Relaxed structures from a DFT study of SF4 adsorbed on Ru(0001), with a quarter layer of O in hcp hollows (2×2)

They can include metastable forms and reference structures, such as a clean host or a free molecule. Learned potentials proposed many of the starting structures, and made any amorphous part.

A slab (F4O4Ru64S), relaxed in r2SCAN+rVV10 with the first 32 atoms held:
73
Lattice="10.788 0 0 -5.394 9.3427 0 0 0 28" pbc="T T F"
Ru 0 1.557 5
Ru 2.697 1.557 5
Ru 5.394 1.557 5
Ru 8.091 1.557 5
Ru -1.349 3.893 5
Ru 1.349 3.893 5
Ru 4.045 3.893 5
Ru 6.743 3.893 5
Ru -2.697 6.229 5
Ru 0 6.229 5
Ru 2.697 6.229 5
Ru 5.394 6.229 5
Ru -4.045 8.564 5
Ru -1.349 8.564 5
Ru 1.349 8.564 5
Ru 4.045 8.564 5
Ru 1.349 0.779 7.126
Ru 4.045 0.779 7.126
Ru 6.743 0.779 7.126
Ru 9.44 0.779 7.126
Ru 0 3.114 7.126
Ru 2.697 3.114 7.126
Ru 5.394 3.114 7.126
Ru 8.091 3.114 7.126
Ru -1.349 5.45 7.126
Ru 1.349 5.45 7.126
Ru 4.045 5.45 7.126
Ru 6.743 5.45 7.126
Ru -2.697 7.786 7.126
Ru 0 7.786 7.126
Ru 2.697 7.786 7.126
Ru 5.394 7.786 7.126
Ru 2.701 1.542 9.241
Ru 0.018 1.557 9.244
Ru 5.384 1.559 9.245
Ru -2.693 6.224 9.241
Ru 2.702 6.217 9.207
Ru 8.096 1.527 9.259
Ru -1.316 3.901 9.268
Ru 1.338 3.902 9.258
Ru 4.061 3.901 9.261
Ru 6.714 3.905 9.268
Ru 0.011 6.198 9.27
Ru 5.396 6.199 9.271
Ru -4.027 8.57 9.258
Ru -1.366 8.575 9.256
Ru 1.376 8.575 9.261
Ru 4.021 8.579 9.261
Ru 1.408 0.728 11.342
Ru 3.992 0.734 11.341
Ru 6.835 0.727 11.348
Ru 9.353 0.731 11.347
Ru 8.09 3.117 11.258
Ru 0.017 7.777 11.255
Ru 5.377 7.778 11.257
Ru -2.697 7.855 11.341
Ru 2.697 7.885 11.345
Ru -0.015 3.208 11.354
Ru 5.411 3.212 11.358
Ru -1.261 5.4 11.354
Ru 1.269 5.422 11.354
Ru 4.135 5.421 11.355
Ru 6.665 5.405 11.355
Ru 2.7 3.132 11.57
O -0.041 1.557 12.472
O 5.448 1.56 12.471
O -2.69 6.194 12.482
O 2.7 6.265 12.482
F -2.715 9.259 13.02
S 2.724 3.162 13.587
F 3.32 4.359 14.443
F 3.455 2.1 14.499
F 1.419 3.114 14.488

A slab (F4O4Ru64S), relaxed in r2SCAN+rVV10 with the first 32 atoms held:
73
Lattice="10.788 0 0 -5.394 9.3427 0 0 0 28" pbc="T T F"
Ru 0 1.557 5
Ru 2.697 1.557 5
Ru 5.394 1.557 5
Ru 8.091 1.557 5
Ru -1.349 3.893 5
Ru 1.349 3.893 5
Ru 4.045 3.893 5
Ru 6.743 3.893 5
Ru -2.697 6.229 5
Ru 0 6.229 5
Ru 2.697 6.229 5
Ru 5.394 6.229 5
Ru -4.045 8.564 5
Ru -1.349 8.564 5
Ru 1.349 8.564 5
Ru 4.045 8.564 5
Ru 1.349 0.779 7.126
Ru 4.045 0.779 7.126
Ru 6.743 0.779 7.126
Ru 9.44 0.779 7.126
Ru 0 3.114 7.126
Ru 2.697 3.114 7.126
Ru 5.394 3.114 7.126
Ru 8.091 3.114 7.126
Ru -1.349 5.45 7.126
Ru 1.349 5.45 7.126
Ru 4.045 5.45 7.126
Ru 6.743 5.45 7.126
Ru -2.697 7.786 7.126
Ru 0 7.786 7.126
Ru 2.697 7.786 7.126
Ru 5.394 7.786 7.126
Ru 0.008 1.554 9.214
Ru 5.401 1.553 9.214
Ru -2.69 6.225 9.215
Ru 2.702 6.224 9.214
Ru 2.704 1.527 9.275
Ru 8.097 1.529 9.271
Ru -1.321 3.904 9.271
Ru 1.323 3.906 9.266
Ru 4.076 3.9 9.271
Ru 6.717 3.908 9.271
Ru 0.004 6.199 9.27
Ru 5.4 6.205 9.276
Ru -4.02 8.572 9.275
Ru -1.374 8.579 9.271
Ru 1.379 8.571 9.271
Ru 4.02 8.574 9.272
Ru 2.695 3.117 11.265
Ru 8.091 3.115 11.267
Ru 0.004 7.784 11.267
Ru 5.393 7.786 11.304
Ru 1.443 0.737 11.355
Ru 3.972 0.734 11.361
Ru 6.821 0.735 11.36
Ru 9.359 0.747 11.353
Ru -0.001 3.205 11.36
Ru 5.394 3.202 11.362
Ru -1.264 5.402 11.361
Ru 1.269 5.402 11.36
Ru 4.125 5.388 11.352
Ru 6.669 5.397 11.357
Ru -2.685 7.874 11.357
Ru 2.684 7.872 11.363
O 0.014 1.554 12.476
O 5.401 1.555 12.495
O -2.697 6.226 12.484
O 2.702 6.192 12.503
F 5.447 7.826 13.448
S 3.68 8.077 14.235
F 9.553 0.174 14.573
F 2.272 8.316 14.965
F 4.297 7.428 15.539

A slab (F4O4Ru64S), relaxed in r2SCAN+rVV10 with the first 32 atoms held:
73
Lattice="10.788 0 0 -5.394 9.3427 0 0 0 28" pbc="T T F"
Ru 0 1.557 5
Ru 2.697 1.557 5
Ru 5.394 1.557 5
Ru 8.091 1.557 5
Ru -1.349 3.893 5
Ru 1.349 3.893 5
Ru 4.045 3.893 5
Ru 6.743 3.893 5
Ru -2.697 6.229 5
Ru 0 6.229 5
Ru 2.697 6.229 5
Ru 5.394 6.229 5
Ru -4.045 8.564 5
Ru -1.349 8.564 5
Ru 1.349 8.564 5
Ru 4.045 8.564 5
Ru 1.349 0.779 7.126
Ru 4.045 0.779 7.126
Ru 6.743 0.779 7.126
Ru 9.44 0.779 7.126
Ru 0 3.114 7.126
Ru 2.697 3.114 7.126
Ru 5.394 3.114 7.126
Ru 8.091 3.114 7.126
Ru -1.349 5.45 7.126
Ru 1.349 5.45 7.126
Ru 4.045 5.45 7.126
Ru 6.743 5.45 7.126
Ru -2.697 7.786 7.126
Ru 0 7.786 7.126
Ru 2.697 7.786 7.126
Ru 5.394 7.786 7.126
Ru 0.004 1.553 9.217
Ru 5.403 1.554 9.214
Ru -2.691 6.224 9.212
Ru 2.704 6.226 9.216
Ru 2.704 1.531 9.269
Ru 8.097 1.527 9.272
Ru -1.323 3.906 9.269
Ru 1.327 3.907 9.269
Ru 4.069 3.901 9.275
Ru 6.717 3.907 9.271
Ru 0.005 6.199 9.274
Ru 5.398 6.199 9.274
Ru -4.018 8.571 9.266
Ru -1.374 8.578 9.269
Ru 1.378 8.576 9.275
Ru 4.019 8.581 9.269
Ru 1.424 0.718 11.338
Ru 2.688 3.112 11.297
Ru 8.092 3.112 11.266
Ru -0.012 3.204 11.347
Ru -0.001 7.789 11.268
Ru 5.393 7.79 11.265
Ru 3.973 0.723 11.353
Ru 6.828 0.731 11.367
Ru 9.368 0.739 11.372
Ru 5.404 3.203 11.357
Ru -1.265 5.401 11.363
Ru 1.264 5.415 11.357
Ru 4.136 5.41 11.358
Ru 6.667 5.407 11.362
Ru -2.7 7.873 11.362
Ru 2.698 7.878 11.365
O 0.031 1.573 12.537
O 5.388 1.553 12.488
O -2.688 6.227 12.493
O 2.7 6.222 12.481
F 2.682 3.166 13.477
S 1.738 1.813 14.423
F 0.796 2.97 14.852
F 0.926 0.771 15.336
F 2.816 2.012 15.532

A slab (F4O4Ru64S), relaxed in r2SCAN+rVV10 with the first 32 atoms held:
73
Lattice="10.788 0 0 -5.394 9.3427 0 0 0 28" pbc="T T F"
Ru 0 1.557 5
Ru 2.697 1.557 5
Ru 5.394 1.557 5
Ru 8.091 1.557 5
Ru -1.349 3.893 5
Ru 1.349 3.893 5
Ru 4.045 3.893 5
Ru 6.743 3.893 5
Ru -2.697 6.229 5
Ru 0 6.229 5
Ru 2.697 6.229 5
Ru 5.394 6.229 5
Ru -4.045 8.564 5
Ru -1.349 8.564 5
Ru 1.349 8.564 5
Ru 4.045 8.564 5
Ru 1.349 0.779 7.126
Ru 4.045 0.779 7.126
Ru 6.743 0.779 7.126
Ru 9.44 0.779 7.126
Ru 0 3.114 7.126
Ru 2.697 3.114 7.126
Ru 5.394 3.114 7.126
Ru 8.091 3.114 7.126
Ru -1.349 5.45 7.126
Ru 1.349 5.45 7.126
Ru 4.045 5.45 7.126
Ru 6.743 5.45 7.126
Ru -2.697 7.786 7.126
Ru 0 7.786 7.126
Ru 2.697 7.786 7.126
Ru 5.394 7.786 7.126
Ru 0.013 1.558 9.206
Ru 5.388 1.564 9.244
Ru 4.06 3.896 9.242
Ru -2.693 6.227 9.243
Ru 2.707 6.213 9.243
Ru 2.697 1.542 9.265
Ru 8.096 1.529 9.259
Ru -1.316 3.9 9.271
Ru 1.336 3.897 9.259
Ru 6.723 3.902 9.256
Ru 0.009 6.197 9.268
Ru 5.398 6.21 9.259
Ru -4.019 8.579 9.272
Ru -1.373 8.582 9.268
Ru 1.377 8.575 9.257
Ru 4.022 8.578 9.259
Ru 6.835 0.724 11.343
Ru 9.355 0.73 11.342
Ru 8.106 3.105 11.255
Ru 5.406 3.186 11.341
Ru 4.119 5.424 11.341
Ru 6.683 5.415 11.343
Ru -0.002 7.785 11.257
Ru 5.393 7.804 11.258
Ru 2.695 7.887 11.343
Ru 1.42 0.717 11.359
Ru 3.97 0.716 11.356
Ru -0.015 3.197 11.355
Ru -1.262 5.399 11.354
Ru 1.259 5.417 11.354
Ru -2.696 7.876 11.356
Ru 2.683 3.106 11.582
O -0.03 1.534 12.48
O 5.424 1.507 12.463
O -2.666 6.239 12.483
O 2.675 6.272 12.464
F 5.433 4.677 13.028
S 2.695 3.108 13.602
F 1.583 2.425 14.5
F 3.847 2.482 14.488
F 2.663 4.417 14.49

A slab (F4O4Ru64S), relaxed in r2SCAN+rVV10 with the first 32 atoms held:
73
Lattice="10.788 0 0 -5.394 9.3427 0 0 0 28" pbc="T T F"
Ru 0 1.557 5
Ru 2.697 1.557 5
Ru 5.394 1.557 5
Ru 8.091 1.557 5
Ru -1.349 3.893 5
Ru 1.349 3.893 5
Ru 4.045 3.893 5
Ru 6.743 3.893 5
Ru -2.697 6.229 5
Ru 0 6.229 5
Ru 2.697 6.229 5
Ru 5.394 6.229 5
Ru -4.045 8.564 5
Ru -1.349 8.564 5
Ru 1.349 8.564 5
Ru 4.045 8.564 5
Ru 1.349 0.779 7.126
Ru 4.045 0.779 7.126
Ru 6.743 0.779 7.126
Ru 9.44 0.779 7.126
Ru 0 3.114 7.126
Ru 2.697 3.114 7.126
Ru 5.394 3.114 7.126
Ru 8.091 3.114 7.126
Ru -1.349 5.45 7.126
Ru 1.349 5.45 7.126
Ru 4.045 5.45 7.126
Ru 6.743 5.45 7.126
Ru -2.697 7.786 7.126
Ru 0 7.786 7.126
Ru 2.697 7.786 7.126
Ru 5.394 7.786 7.126
Ru 2.701 1.542 9.241
Ru 0.018 1.557 9.244
Ru 5.384 1.559 9.245
Ru -2.693 6.224 9.241
Ru 2.703 6.217 9.207
Ru 8.095 1.527 9.259
Ru -1.316 3.901 9.268
Ru 1.338 3.902 9.257
Ru 4.061 3.901 9.261
Ru 6.714 3.905 9.268
Ru 0.011 6.198 9.27
Ru 5.396 6.199 9.271
Ru -4.027 8.57 9.258
Ru -1.366 8.575 9.256
Ru 1.377 8.575 9.261
Ru 4.021 8.579 9.261
Ru 1.408 0.728 11.342
Ru 3.992 0.734 11.341
Ru 6.835 0.727 11.348
Ru 9.353 0.731 11.347
Ru 8.09 3.117 11.258
Ru 0.017 7.777 11.255
Ru 5.377 7.778 11.257
Ru -2.697 7.855 11.341
Ru 2.697 7.885 11.345
Ru -0.014 3.208 11.354
Ru 5.411 3.212 11.358
Ru -1.261 5.4 11.354
Ru 1.269 5.422 11.354
Ru 4.135 5.421 11.355
Ru 6.665 5.405 11.355
Ru 2.7 3.132 11.57
O -0.041 1.557 12.473
O 5.448 1.56 12.471
O -2.69 6.194 12.482
O 2.7 6.265 12.483
F -2.716 9.258 13.02
S 2.726 3.165 13.586
F 3.34 4.355 14.439
F 3.442 2.095 14.501
F 1.42 3.138 14.489

A slab (F4O4Ru64S), relaxed in rev-vdW-DF2 with the first 32 atoms held:
73
Lattice="10.8452 0 0 -5.4226 9.3922 0 0 0 28.1484" pbc="T T F"
Ru 0 1.565 5.027
Ru 2.711 1.565 5.027
Ru 5.423 1.565 5.027
Ru 8.134 1.565 5.027
Ru -1.356 3.914 5.027
Ru 1.356 3.914 5.027
Ru 4.066 3.914 5.027
Ru 6.779 3.914 5.027
Ru -2.711 6.262 5.027
Ru 0 6.262 5.027
Ru 2.711 6.262 5.027
Ru 5.423 6.262 5.027
Ru -4.066 8.609 5.027
Ru -1.356 8.609 5.027
Ru 1.356 8.609 5.027
Ru 4.066 8.609 5.027
Ru 1.356 0.783 7.164
Ru 4.066 0.783 7.164
Ru 6.779 0.783 7.164
Ru 9.49 0.783 7.164
Ru 0 3.131 7.164
Ru 2.711 3.131 7.164
Ru 5.423 3.131 7.164
Ru 8.134 3.131 7.164
Ru -1.356 5.479 7.164
Ru 1.356 5.479 7.164
Ru 4.066 5.479 7.164
Ru 6.779 5.479 7.164
Ru -2.711 7.827 7.164
Ru 0 7.827 7.164
Ru 2.711 7.827 7.164
Ru 5.423 7.827 7.164
Ru 2.714 1.538 9.296
Ru 0.015 1.568 9.301
Ru 5.428 1.568 9.261
Ru 8.138 1.555 9.3
Ru -1.353 3.928 9.29
Ru 1.336 3.926 9.297
Ru 4.084 3.921 9.305
Ru 6.767 3.916 9.321
Ru -0.002 6.236 9.331
Ru 5.423 6.247 9.323
Ru -2.697 6.265 9.265
Ru 2.72 6.258 9.263
Ru -4.049 8.6 9.288
Ru -1.379 8.614 9.327
Ru 1.378 8.616 9.313
Ru 4.058 8.613 9.3
Ru 8.173 3.122 11.332
Ru 5.436 7.864 11.332
Ru 4.013 0.738 11.402
Ru 1.397 0.787 11.427
Ru 9.468 0.772 11.356
Ru 2.636 3.08 11.37
Ru 0.021 3.153 11.432
Ru 5.409 3.222 11.413
Ru -1.255 5.412 11.421
Ru 4.146 5.424 11.417
Ru 6.703 5.434 11.415
Ru 1.29 5.458 11.405
Ru -0.007 7.825 11.362
Ru -2.721 7.94 11.42
Ru 6.825 0.783 11.455
Ru 2.731 7.862 11.456
O -2.699 6.264 12.52
O 5.342 1.617 12.564
O 2.726 6.162 12.565
O 1.326 2.334 12.753
S 2.117 9.048 13.411
F 9.266 0.649 13.46
F 0.581 8.164 13.599
F 7.059 0.677 14.61
F 2.761 8.117 14.605

A slab (F4O4Ru64S), relaxed in vdW-DF2 with the first 32 atoms held:
73
Lattice="11.1785 0 0 -5.5893 9.6809 0 0 0 29.0136" pbc="T T F"
Ru 0 1.613 5.181
Ru 2.795 1.613 5.181
Ru 5.589 1.613 5.181
Ru 8.384 1.613 5.181
Ru -1.398 4.034 5.181
Ru 1.398 4.034 5.181
Ru 4.191 4.034 5.181
Ru 6.987 4.034 5.181
Ru -2.795 6.455 5.181
Ru 0 6.455 5.181
Ru 2.795 6.455 5.181
Ru 5.589 6.455 5.181
Ru -4.191 8.874 5.181
Ru -1.398 8.874 5.181
Ru 1.398 8.874 5.181
Ru 4.191 8.874 5.181
Ru 1.398 0.807 7.384
Ru 4.191 0.807 7.384
Ru 6.987 0.807 7.384
Ru 9.782 0.807 7.384
Ru 0 3.227 7.384
Ru 2.795 3.227 7.384
Ru 5.589 3.227 7.384
Ru 8.384 3.227 7.384
Ru -1.398 5.647 7.384
Ru 1.398 5.647 7.384
Ru 4.191 5.647 7.384
Ru 6.987 5.647 7.384
Ru -2.795 8.068 7.384
Ru 0 8.068 7.384
Ru 2.795 8.068 7.384
Ru 5.589 8.068 7.384
Ru 5.585 1.624 9.531
Ru 2.795 6.444 9.54
Ru -2.781 6.452 9.541
Ru 0.016 1.619 9.569
Ru 2.793 1.591 9.584
Ru 8.368 1.607 9.582
Ru -1.383 4.049 9.562
Ru 1.38 4.043 9.598
Ru 4.215 4.043 9.589
Ru 6.967 4.026 9.619
Ru 0.009 6.436 9.605
Ru 5.588 6.446 9.612
Ru -4.185 8.864 9.573
Ru -1.411 8.881 9.602
Ru 1.419 8.888 9.624
Ru 4.188 8.859 9.592
Ru 4.139 0.768 11.74
Ru 9.769 0.786 11.674
Ru 2.723 3.192 11.722
Ru 8.46 3.216 11.669
Ru -1.282 5.603 11.744
Ru 1.324 5.629 11.748
Ru -0.033 8.057 11.709
Ru 5.613 8.096 11.709
Ru 1.468 0.806 11.772
Ru 5.561 3.316 11.767
Ru 4.267 5.568 11.763
Ru 6.884 5.574 11.755
Ru 2.798 8.148 11.83
Ru -2.807 8.233 11.755
Ru 7.075 0.783 11.858
Ru -0.032 3.291 11.885
O -2.797 6.466 12.785
O 5.512 1.655 12.911
O 2.81 6.364 12.894
O 1.402 2.393 13.089
F -1.621 3.148 13.503
S 2.74 9.635 13.649
F -0.218 7.96 13.663
F 5.683 8.036 13.682
F 1.908 9.098 15.045

A slab (F4O4Ru64S), relaxed in rev-vdW-DF2 with the first 32 atoms held:
73
Lattice="10.8452 0 0 -5.4226 9.3922 0 0 0 28.1484" pbc="T T F"
Ru 0 1.565 5.027
Ru 2.711 1.565 5.027
Ru 5.423 1.565 5.027
Ru 8.134 1.565 5.027
Ru -1.356 3.914 5.027
Ru 1.356 3.914 5.027
Ru 4.066 3.914 5.027
Ru 6.779 3.914 5.027
Ru -2.711 6.262 5.027
Ru 0 6.262 5.027
Ru 2.711 6.262 5.027
Ru 5.423 6.262 5.027
Ru -4.066 8.609 5.027
Ru -1.356 8.609 5.027
Ru 1.356 8.609 5.027
Ru 4.066 8.609 5.027
Ru 1.356 0.783 7.164
Ru 4.066 0.783 7.164
Ru 6.779 0.783 7.164
Ru 9.49 0.783 7.164
Ru 0 3.131 7.164
Ru 2.711 3.131 7.164
Ru 5.423 3.131 7.164
Ru 8.134 3.131 7.164
Ru -1.356 5.479 7.164
Ru 1.356 5.479 7.164
Ru 4.066 5.479 7.164
Ru 6.779 5.479 7.164
Ru -2.711 7.827 7.164
Ru 0 7.827 7.164
Ru 2.711 7.827 7.164
Ru 5.423 7.827 7.164
Ru 8.138 1.538 9.306
Ru 0.018 1.565 9.293
Ru 2.715 1.553 9.293
Ru 5.412 1.566 9.295
Ru -1.325 3.922 9.315
Ru 1.347 3.922 9.307
Ru 4.08 3.921 9.311
Ru 6.751 3.924 9.315
Ru 0.01 6.233 9.317
Ru 5.424 6.234 9.317
Ru -2.707 6.258 9.291
Ru 2.716 6.251 9.257
Ru -4.051 8.615 9.307
Ru -1.372 8.619 9.305
Ru 1.381 8.62 9.308
Ru 4.045 8.624 9.308
Ru 8.133 3.134 11.32
Ru 0.017 7.819 11.317
Ru 5.405 7.819 11.319
Ru 1.412 0.733 11.4
Ru 4.017 0.74 11.399
Ru 6.87 0.732 11.407
Ru 9.404 0.737 11.406
Ru -0.016 3.224 11.413
Ru 5.44 3.228 11.417
Ru -1.27 5.43 11.412
Ru 6.702 5.436 11.413
Ru 1.276 5.454 11.413
Ru 4.155 5.453 11.412
Ru -2.712 7.894 11.4
Ru 2.71 7.925 11.404
Ru 2.714 3.15 11.627
O -0.04 1.567 12.537
O 5.476 1.57 12.536
O -2.704 6.225 12.548
O 2.713 6.298 12.547
F -2.737 9.29 13.092
S 2.743 3.197 13.667
F 3.422 4.383 14.524
F 3.418 2.088 14.611
F 1.416 3.242 14.583

A slab (F4O4Ru64S), relaxed in vdW-DF2 with the first 32 atoms held:
73
Lattice="11.1785 0 0 -5.5893 9.6809 0 0 0 29.0136" pbc="T T F"
Ru 0 1.613 5.181
Ru 2.795 1.613 5.181
Ru 5.589 1.613 5.181
Ru 8.384 1.613 5.181
Ru -1.398 4.034 5.181
Ru 1.398 4.034 5.181
Ru 4.191 4.034 5.181
Ru 6.987 4.034 5.181
Ru -2.795 6.455 5.181
Ru 0 6.455 5.181
Ru 2.795 6.455 5.181
Ru 5.589 6.455 5.181
Ru -4.191 8.874 5.181
Ru -1.398 8.874 5.181
Ru 1.398 8.874 5.181
Ru 4.191 8.874 5.181
Ru 1.398 0.807 7.384
Ru 4.191 0.807 7.384
Ru 6.987 0.807 7.384
Ru 9.782 0.807 7.384
Ru 0 3.227 7.384
Ru 2.795 3.227 7.384
Ru 5.589 3.227 7.384
Ru 8.384 3.227 7.384
Ru -1.398 5.647 7.384
Ru 1.398 5.647 7.384
Ru 4.191 5.647 7.384
Ru 6.987 5.647 7.384
Ru -2.795 8.068 7.384
Ru 0 8.068 7.384
Ru 2.795 8.068 7.384
Ru 5.589 8.068 7.384
Ru 2.799 6.443 9.533
Ru 0.02 1.614 9.575
Ru 2.799 1.605 9.579
Ru 5.574 1.614 9.577
Ru 8.388 1.581 9.594
Ru -1.362 4.044 9.602
Ru 1.391 4.042 9.599
Ru 4.203 4.04 9.604
Ru 6.954 4.047 9.601
Ru 0.011 6.42 9.605
Ru 5.59 6.422 9.606
Ru -2.79 6.453 9.57
Ru -4.173 8.879 9.591
Ru -1.416 8.884 9.589
Ru 1.429 8.887 9.597
Ru 4.164 8.891 9.596
Ru 1.464 0.751 11.745
Ru 4.135 0.759 11.743
Ru 8.384 3.231 11.657
Ru -2.796 8.146 11.748
Ru 0.018 8.06 11.656
Ru 5.57 8.06 11.658
Ru 7.093 0.749 11.761
Ru 9.683 0.753 11.76
Ru -0.017 3.337 11.766
Ru 5.61 3.341 11.769
Ru -1.298 5.591 11.764
Ru 1.302 5.616 11.765
Ru 4.297 5.615 11.766
Ru 6.898 5.597 11.764
Ru 2.794 8.182 11.76
Ru 2.799 3.25 12.041
O -0.044 1.618 12.875
O 5.645 1.62 12.874
O -2.787 6.41 12.887
O 2.797 6.49 12.884
F -2.842 9.548 13.492
S 2.824 3.29 14.113
F 3.591 4.474 14.991
F 3.445 2.123 15.099
F 1.464 3.427 15.059

A slab (O4Ru64), relaxed in vdW-DF2 with the first 32 atoms held:
68
Lattice="11.1785 0 0 -5.5893 9.6809 0 0 0 29.0136" pbc="T T F"
Ru 0 1.613 5.181
Ru 2.795 1.613 5.181
Ru 5.589 1.613 5.181
Ru 8.384 1.613 5.181
Ru -1.398 4.034 5.181
Ru 1.398 4.034 5.181
Ru 4.191 4.034 5.181
Ru 6.987 4.034 5.181
Ru -2.795 6.455 5.181
Ru 0 6.455 5.181
Ru 2.795 6.455 5.181
Ru 5.589 6.455 5.181
Ru -4.191 8.874 5.181
Ru -1.398 8.874 5.181
Ru 1.398 8.874 5.181
Ru 4.191 8.874 5.181
Ru 1.398 0.807 7.384
Ru 4.191 0.807 7.384
Ru 6.987 0.807 7.384
Ru 9.782 0.807 7.384
Ru 0 3.227 7.384
Ru 2.795 3.227 7.384
Ru 5.589 3.227 7.384
Ru 8.384 3.227 7.384
Ru -1.398 5.647 7.384
Ru 1.398 5.647 7.384
Ru 4.191 5.647 7.384
Ru 6.987 5.647 7.384
Ru -2.795 8.068 7.384
Ru 0 8.068 7.384
Ru 2.795 8.068 7.384
Ru 5.589 8.068 7.384
Ru 5.591 1.611 9.541
Ru 2.8 6.448 9.542
Ru -2.782 6.456 9.541
Ru 0.008 1.612 9.587
Ru 2.804 1.591 9.583
Ru 8.386 1.601 9.59
Ru 1.381 4.05 9.582
Ru 4.214 4.047 9.602
Ru 6.966 4.038 9.612
Ru -1.389 4.05 9.573
Ru -0.002 6.415 9.611
Ru 5.586 6.434 9.617
Ru -4.171 8.869 9.574
Ru -1.434 8.887 9.604
Ru 1.425 8.887 9.609
Ru 4.18 8.877 9.588
Ru 9.722 0.776 11.705
Ru 2.722 3.18 11.723
Ru 8.446 3.196 11.673
Ru -0.01 8.066 11.669
Ru 5.592 8.136 11.675
Ru 4.15 0.745 11.768
Ru 1.452 0.789 11.809
Ru 7.096 0.756 11.773
Ru 0.004 3.266 11.813
Ru 5.581 3.327 11.777
Ru -1.273 5.568 11.78
Ru 4.284 5.593 11.783
Ru 6.902 5.596 11.771
Ru 1.326 5.651 11.771
Ru -2.803 8.205 11.779
Ru 2.801 8.178 11.772
O 5.618 1.607 12.895
O -2.776 6.458 12.855
O 2.817 6.474 12.902
O 1.364 2.406 13.109
